Crystal record: Mg2AuInSe4 (Cm)

This crystal was built from Mg2AgInSe4 (Cm; itself a constructed crystal) by replacing Ag by Au.

The geometry is from HSE06 (our DFT code, 420 eV cutoff) under symmetry constraints. Values from r2SCAN (our DFT code), the machine-learned potential PET-MAD-S 1.6 and PBEsol (our DFT code) follow a separate relaxation.

Computing times, on virtual CPUs of a shared Intel Xeon server
Method | k-points | One run
HSE06 (our DFT code) | 9×6×9 | 2.7 min on 16 CPUs
HSE06 (VASP) | 4×2×4 | not given
PBEsol (our DFT code) | 9×6×9 | 3.4 min on 2 CPUs
r2SCAN (our DFT code) | 9×6×9 | 3.7 min on 4 CPUs
PET-MAD-S 1.6 | n/a | under 1 s on 1 CPU
One run is the wall time to compute the 8-atom cell from scratch, at fixed geometry with those k-points, plus any analysis of its bands, orbitals and charges, which differs between methods. Semilocal runs correct the energies, forces and stresses of HSE06 (VASP) for a coarse k-mesh, and a single run's time leaves them out.

A machine-learned potential finds that this structure, once disturbed, distorts and gains at least 14 meV per atom. The density of states is a broadened average over interpolated bands, and can be 20% or more from the value at the Fermi level itself.

The crystal is monoclinic (Cm). Its primitive cell in extended XYZ format, in Å:
8
Lattice="0 4.2539 0 -3.4615 0 6.598 7.7557 -2.127 -0.0624" pbc="T T T"
Mg 2.814 2.127 2.725
Mg 0.914 0 5.893
Se 2.096 2.127 5.167
Se 0.575 2.127 1.417
Se 4.089 0 1.913
Se -1.436 0 4.722
Au 7.492 2.127 0.181
In -1.29 2.127 3.172

Band gap (eV): HSE06 gives 0.70, r2SCAN gives 0.24, PBEsol gives 0.00
Formation energy (eV/atom): HSE06 gives −0.886, r2SCAN gives −0.905, PET-MAD-S 1.6 gives −0.906, PBEsol gives −0.712
Volume per atom (Å³): HSE06 gives 27.10, r2SCAN gives 26.96, PET-MAD-S 1.6 gives 26.88, PBEsol gives 26.43
Density of states at E_F (states/eV per atom): PBEsol gives 0.07

In HSE06 the gap is indirect; the valence edge is mainly Se p and Au d; the conduction edge is mainly In s and Se s. r2SCAN+SOC in our DFT code has no result, as its electronic state failed the program's own checks.

At 0 K, PET-MAD-S 1.6 finds a vibration that is very soft or unstable.